Relaxed structures: SrPdPt2O6

One point defect at a time was put into SrPdPt2O6: O vacancy (4-fold site); Cu interstitial. The perfect cell has 30 atoms. Its lattice was held, and the atoms relaxed.

SrPdPt2O6 (Cmmm), relaxed in r2SCAN+D3(BJ)-ATM:
{"group": "Cmmm", "cell": {"a": 7.336, "b": 10.394, "c": 3.212}, "sites": [["O", "4j", 0, 0.1731, 0.5], ["O", "8p", 0.2021, 0.3677, 0], ["Pd", "2b", 0, 0.5, 0], ["Pt", "4f", 0.25, 0.25, 0.5], ["Sr", "2a", 0, 0, 0]]}

A neutral O vacancy (4-fold site) in SrPdPt2O6 (Cmmm), 30-atom cell, relaxed in r2SCAN:
29
Lattice="-3.6733 5.2066 -3.2176 3.6733 5.2066 -3.2176 -3.6733 -5.2066 -6.4352" pbc="T T T"
O -3.673 3.317 -11.285
O -5.224 1.378 -9.661
O -2.122 1.378 -9.661
O -1.449 3.833 -9.654
Sr -3.673 5.164 -9.672
O 0 1.798 -8.067
Pt -1.824 2.617 -8.044
O -3.673 3.431 -8.007
O -2.225 -1.374 -6.437
Pd -3.673 0.025 -6.421
O -5.167 1.39 -6.435
O -2.179 1.39 -6.435
O -1.484 3.844 -6.43
O 1.484 3.844 -6.43
Pd 0 5.23 -6.413
O -1.545 6.582 -6.428
Sr 0 10.356 -6.419
Pt -1.849 -2.59 -4.826
O 0 1.791 -4.831
Pt -1.823 2.61 -4.826
Pt 1.823 2.61 -4.826
O -3.673 3.409 -4.831
Pd 0 5.242 -3.256
Sr 0 0.014 -3.189
O -2.128 1.375 -3.211
O -1.445 3.834 -3.222
O 1.445 3.834 -3.222
Pt -1.692 2.59 -1.609
Pt 1.692 2.59 -1.609

A neutral O vacancy (4-fold site) in SrPdPt2O6 (Cmmm), 30-atom cell, relaxed in PBEsol:
29
Lattice="-3.6559 5.1627 -3.223 3.6559 5.1627 -3.223 -3.6559 -5.1627 -6.4461" pbc="T T T"
O -3.656 3.301 -11.309
O -5.199 1.365 -9.68
O -2.113 1.365 -9.68
O -1.441 3.8 -9.673
Sr -3.656 5.116 -9.689
O 0 1.772 -8.082
Pt -1.815 2.595 -8.057
O -3.656 3.414 -8.016
O -2.215 -1.363 -6.45
Pd -3.656 0.025 -6.433
O -5.144 1.376 -6.446
O -2.168 1.376 -6.446
O -1.479 3.814 -6.439
O 1.479 3.814 -6.439
Pd 0 5.185 -6.419
O -1.538 6.525 -6.436
Sr 0 10.27 -6.433
Pt -1.841 -2.568 -4.834
O 0 1.765 -4.842
Pt -1.815 2.588 -4.834
Pt 1.815 2.588 -4.834
O -3.656 3.39 -4.841
Pd 0 5.198 -3.264
Sr 0 0.02 -3.192
O -2.118 1.362 -3.213
O -1.438 3.801 -3.225
O 1.438 3.801 -3.225
Pt -1.683 2.567 -1.612
Pt 1.683 2.567 -1.612

A neutral O vacancy (4-fold site) in SrPdPt2O6 (Cmmm), 30-atom cell, relaxed in r2SCAN+D3(BJ)-ATM:
29
Lattice="-3.6678 5.1969 -3.2122 3.6678 5.1969 -3.2122 -3.6678 -5.1969 -6.4244" pbc="T T T"
O -3.668 3.307 -11.267
Sr -3.668 5.153 -9.657
O -5.218 1.374 -9.645
O -2.118 1.374 -9.645
O -1.447 3.827 -9.638
O 0 1.795 -8.054
Pt -1.821 2.613 -8.03
O -3.668 3.426 -7.992
O -2.221 -1.37 -6.426
Pd -3.668 0.025 -6.41
O -5.16 1.386 -6.425
O -2.175 1.386 -6.425
O -1.483 3.839 -6.419
O 1.483 3.839 -6.419
Pd 0 5.221 -6.402
O -1.543 6.568 -6.418
Sr 0 10.337 -6.408
Pt -1.847 -2.584 -4.818
O 0 1.787 -4.825
Pt -1.821 2.605 -4.818
Pt 1.821 2.605 -4.818
O -3.668 3.403 -4.823
Pd 0 5.233 -3.251
Sr 0 0.017 -3.181
O -2.124 1.372 -3.206
O -1.443 3.828 -3.216
O 1.443 3.828 -3.216
Pt -1.686 2.584 -1.606
Pt 1.686 2.584 -1.606

A neutral Cu interstitial in SrPdPt2O6 (Cmmm), 30-atom cell, relaxed in r2SCAN:
31
Lattice="-3.6733 5.2066 -3.2176 3.6733 5.2066 -3.2176 -3.6733 -5.2066 -6.4352" pbc="T T T"
Pt -5.383 2.688 -11.266
O -3.527 3.689 -11.346
O -5.103 1.405 -9.668
O -2.223 1.239 -9.432
O -1.476 3.881 -9.346
Pt -5.152 -1.726 -8.063
O 0.013 1.775 -8.013
Pt -1.851 2.548 -7.966
Pt -5.483 2.571 -8.021
O -3.667 3.383 -7.969
Pd -0.037 5.117 -6.571
O 1.47 3.783 -6.458
O -2.134 -1.382 -6.374
Sr 0.001 0.009 -6.376
O -2.187 1.28 -6.438
O -5.146 1.362 -6.393
O -1.536 3.815 -6.433
O -1.454 6.609 -6.449
Pd -3.654 -0.018 -6.29
Pt -1.874 2.552 -4.9
O -3.694 3.391 -4.861
O -0.012 1.811 -4.809
Pt 1.83 2.603 -4.833
Cu 1.117 6.632 -4.824
O -1.516 3.904 -3.55
O -2.225 1.205 -3.436
Sr 0.012 0.065 -3.182
O 1.534 3.844 -3.245
Pd -0.007 5.149 -3.207
O 0.088 2.158 -1.626
Sr 0.011 0.152 -0.103

A neutral Cu interstitial in SrPdPt2O6 (Cmmm), 30-atom cell, relaxed in PBEsol:
31
Lattice="-3.6559 5.1627 -3.223 3.6559 5.1627 -3.223 -3.6559 -5.1627 -6.4461" pbc="T T T"
O -3.515 3.672 -11.371
Pt -5.349 2.663 -11.285
O -5.078 1.391 -9.677
O -2.205 1.223 -9.447
O -1.475 3.85 -9.37
Pt -5.133 -1.709 -8.074
O 0.015 1.752 -8.022
Pt -5.455 2.548 -8.033
Pt -1.841 2.527 -7.981
O -3.649 3.362 -7.979
Pd -0.038 5.076 -6.592
O 1.464 3.753 -6.469
O -1.449 6.549 -6.467
O -2.121 -1.37 -6.382
Sr 0.002 0.006 -6.389
O -5.122 1.348 -6.403
O -2.173 1.272 -6.448
O -1.532 3.79 -6.446
Pd -3.637 -0.021 -6.301
Pt -1.863 2.534 -4.907
O -3.676 3.372 -4.868
O -0.01 1.789 -4.819
Pt 1.822 2.582 -4.842
Cu 1.099 6.554 -4.837
O -1.516 3.872 -3.543
O -2.205 1.191 -3.449
Sr 0.008 0.071 -3.182
O 1.531 3.81 -3.25
Pd -0.007 5.102 -3.201
O 0.085 2.14 -1.631
Sr 0.012 0.161 -0.105

A neutral Cu interstitial in SrPdPt2O6 (Cmmm), 30-atom cell, relaxed in r2SCAN+D3(BJ)-ATM:
31
Lattice="-3.6678 5.1969 -3.2122 3.6678 5.1969 -3.2122 -3.6678 -5.1969 -6.4244" pbc="T T T"
O -3.522 3.679 -11.329
Pt -5.375 2.682 -11.248
O -5.096 1.4 -9.652
O -2.219 1.236 -9.415
O -1.474 3.876 -9.33
Pt -5.143 -1.72 -8.053
O 0.014 1.77 -8
Pt -1.848 2.544 -7.952
Pt -5.474 2.566 -8.008
O -3.661 3.378 -7.956
Pd -0.037 5.108 -6.558
O -2.13 -1.379 -6.364
Sr 0.003 0.008 -6.366
O -2.181 1.275 -6.428
O -5.138 1.358 -6.383
O -1.534 3.809 -6.422
O 1.469 3.777 -6.446
O -1.453 6.595 -6.437
Pd -3.647 -0.018 -6.28
Pt -1.872 2.547 -4.893
O -3.689 3.385 -4.853
O -0.012 1.806 -4.8
Pt 1.827 2.597 -4.825
Cu 1.115 6.625 -4.811
O -1.516 3.9 -3.548
O -2.221 1.205 -3.426
Sr 0.011 0.065 -3.176
O 1.531 3.838 -3.239
Pd -0.008 5.139 -3.202
O 0.086 2.153 -1.624
Sr 0.01 0.152 -0.105
